Relaxed structures: Im-3m Nb(100) on Pm-3n Nb3Au(100)

5 cells of Nb(100) on 2 of Nb3Au(100), with [012] along [011]; the film is strained by −0.1% and −0.1% in the plane and +0.2% along its normal. The learned potential PET-MAD placed the film on the substrate, for up to three pairs of terminations. DFT then relaxed up to 6 Å on each side of the interface, with the rest of the substrate held and the rest of the film rigid, and the same atoms of each slab alone.

The interface (Au10Nb65), relaxed in r2SCAN+rVV10:
75
Lattice="5.2034 5.2034 0 -5.2034 5.2034 0 0 0 35.84" pbc="T T F"
Au -2.601 7.787 6.572
Au 2.603 7.787 6.572
Nb -3.965 5.186 6.689
Nb -1.243 5.188 6.695
Nb 1.238 5.186 6.689
Nb 3.96 5.188 6.695
Nb 0.001 2.594 7.711
Nb 0.001 7.797 7.711
Nb -2.605 3.907 9.118
Nb 2.598 3.907 9.118
Nb -2.602 6.502 9.125
Nb 2.601 6.502 9.125
Au 0.001 5.194 9.193
Au 0.001 10.397 9.193
Nb -0.002 2.594 10.374
Nb -0.002 7.797 10.374
Au -2.602 2.602 11.725
Au 2.602 2.602 11.725
Nb -3.902 5.203 11.725
Nb -1.301 5.203 11.725
Nb 1.301 5.203 11.725
Nb 3.902 5.203 11.725
Nb -0.003 2.605 12.994
Nb -0.001 7.809 12.993
Nb -2.606 6.488 14.235
Nb -2.6 3.897 14.313
Nb 2.605 3.895 14.301
Au 0.001 5.221 14.308
Au 5.194 5.204 14.3
Nb 2.592 6.514 14.395
Nb -0.016 2.617 15.587
Nb 0.046 7.825 15.634
Au -2.572 7.698 16.796
Nb -3.947 5.214 16.887
Nb -1.233 5.196 16.921
Nb 1.318 5.158 16.934
Nb 3.901 5.189 16.933
Au -2.597 2.692 16.951
Nb -0.014 2.488 18.273
Nb 0.067 7.74 18.422
Nb 2.938 3.361 19.355
Nb -2.623 4.657 19.385
Nb 2.329 6.678 19.41
Nb 0.443 4.548 19.621
Nb 4.858 5.446 19.638
Nb -0.682 6.229 21.136
Nb 1.48 1.811 21.193
Nb -1.387 2.875 21.209
Nb 0.66 8.883 21.18
Nb 2.614 4.969 21.494
Nb -0.433 0.808 22.898
Nb 0.494 3.954 22.922
Nb -2.566 4.979 22.869
Nb 1.617 7.07 22.887
Nb -1.577 8.089 22.866
Nb 1.603 1.883 24.507
Nb -1.519 2.923 24.507
Nb 2.644 5.005 24.507
Nb -0.478 6.045 24.507
Nb 0.563 9.167 24.507
Nb -0.477 0.842 26.172
Nb 0.563 3.964 26.172
Nb -2.558 5.005 26.172
Nb 1.604 7.086 26.172
Nb -1.518 8.127 26.172
Nb 1.602 1.879 27.834
Nb -1.52 2.92 27.834
Nb 2.642 5.001 27.834
Nb -0.48 6.042 27.834
Nb 0.561 9.164 27.834
Nb -0.481 0.833 29.303
Nb 0.56 3.955 29.303
Nb -2.562 4.995 29.303
Nb 1.6 7.077 29.303
Nb -1.522 8.117 29.303

The strained slab of Im-3m Nb(100) alone (Nb35), relaxed in r2SCAN+rVV10:
35
Lattice="5.2034 5.2034 0 -5.2034 5.2034 0 0 0 23.04" pbc="T T F"
Nb -0.52 0.833 6.789
Nb 0.524 3.95 6.79
Nb -2.599 4.991 6.789
Nb 1.561 7.073 6.79
Nb -1.558 8.117 6.79
Nb 1.566 1.877 8.229
Nb -1.557 2.918 8.23
Nb 2.606 5 8.231
Nb -0.516 6.04 8.23
Nb 0.525 9.163 8.229
Nb -0.514 0.843 9.864
Nb 0.526 3.964 9.864
Nb -2.596 5.005 9.863
Nb 1.566 7.087 9.864
Nb -1.555 8.127 9.864
Nb 1.569 1.89 11.519
Nb -1.553 2.931 11.519
Nb 2.61 5.012 11.519
Nb -0.512 6.053 11.519
Nb 0.528 9.175 11.519
Nb -0.511 0.85 13.184
Nb 0.53 3.972 13.184
Nb -2.592 5.012 13.184
Nb 1.57 7.094 13.184
Nb -1.552 8.134 13.184
Nb 1.568 1.887 14.846
Nb -1.554 2.927 14.846
Nb 2.608 5.008 14.846
Nb -0.514 6.049 14.846
Nb 0.527 9.171 14.846
Nb -0.515 0.84 16.315
Nb 0.526 3.962 16.315
Nb -2.596 5.003 16.315
Nb 1.566 7.084 16.315
Nb -1.556 8.125 16.315

The interface (Au10Nb65), relaxed in r2SCAN+rVV10:
75
Lattice="5.2034 5.2034 0 -5.2034 5.2034 0 0 0 38.4" pbc="T T F"
Nb -0.01 2.581 7.586
Nb -0.01 7.784 7.586
Au 0.007 5.185 8.622
Au 0.007 10.388 8.622
Nb -2.597 3.86 8.8
Nb 2.607 3.86 8.8
Nb -2.601 6.529 8.806
Nb 2.603 6.529 8.806
Nb 0.004 2.588 10.01
Nb 0.004 7.791 10.01
Nb -3.901 5.195 11.291
Nb -1.299 5.197 11.289
Nb 1.302 5.195 11.291
Nb 3.904 5.197 11.289
Au -2.599 7.797 11.354
Au 2.605 7.797 11.354
Nb 0 2.602 12.624
Nb 0 7.805 12.624
Au 0 0 13.925
Nb -2.602 3.902 13.925
Nb 2.602 3.902 13.925
Au 0 5.203 13.925
Nb -2.602 6.504 13.925
Nb 2.602 6.504 13.925
Nb 0.001 2.602 15.227
Nb 0 7.805 15.274
Nb -3.9 5.209 16.43
Nb -1.302 5.198 16.43
Au 2.643 2.655 16.514
Nb 1.292 5.195 16.535
Nb 3.914 5.213 16.536
Au 2.562 7.753 16.513
Nb 0.001 2.603 17.817
Nb 0.001 7.806 17.981
Nb -2.362 3.922 18.909
Nb -2.84 6.488 18.911
Au -0.043 5.269 19.035
Au 0.045 10.344 19.035
Nb 2.445 3.833 19.246
Nb 2.761 6.578 19.247
Nb 0.002 2.606 20.888
Nb -1.663 6.889 21.083
Nb 1.665 8.732 21.084
Nb 4.063 4.707 21.352
Nb 1.14 5.711 21.351
Nb -1.057 4.663 22.649
Nb -4.141 5.76 22.649
Nb 2.044 3.59 22.804
Nb 3.163 6.834 22.801
Nb 0.001 7.814 22.922
Nb 0.004 2.613 24.323
Nb -3.077 3.683 24.376
Nb -2.12 6.747 24.378
Nb 4.166 4.724 24.472
Nb 1.046 5.709 24.473
Nb 2.088 3.659 26.044
Nb -1.034 4.699 26.044
Nb -4.156 5.74 26.044
Nb 3.128 6.781 26.044
Nb 0.007 7.822 26.044
Nb 0.007 2.619 27.709
Nb -3.115 3.659 27.709
Nb 4.17 4.7 27.709
Nb 1.048 5.74 27.709
Nb -2.074 6.781 27.709
Nb 2.086 3.655 29.371
Nb -1.036 4.696 29.371
Nb -4.158 5.737 29.371
Nb 3.127 6.777 29.371
Nb 0.005 7.818 29.371
Nb 0.004 2.609 30.84
Nb -3.118 3.65 30.84
Nb 4.166 4.69 30.84
Nb 1.044 5.731 30.84
Nb -2.078 6.772 30.84
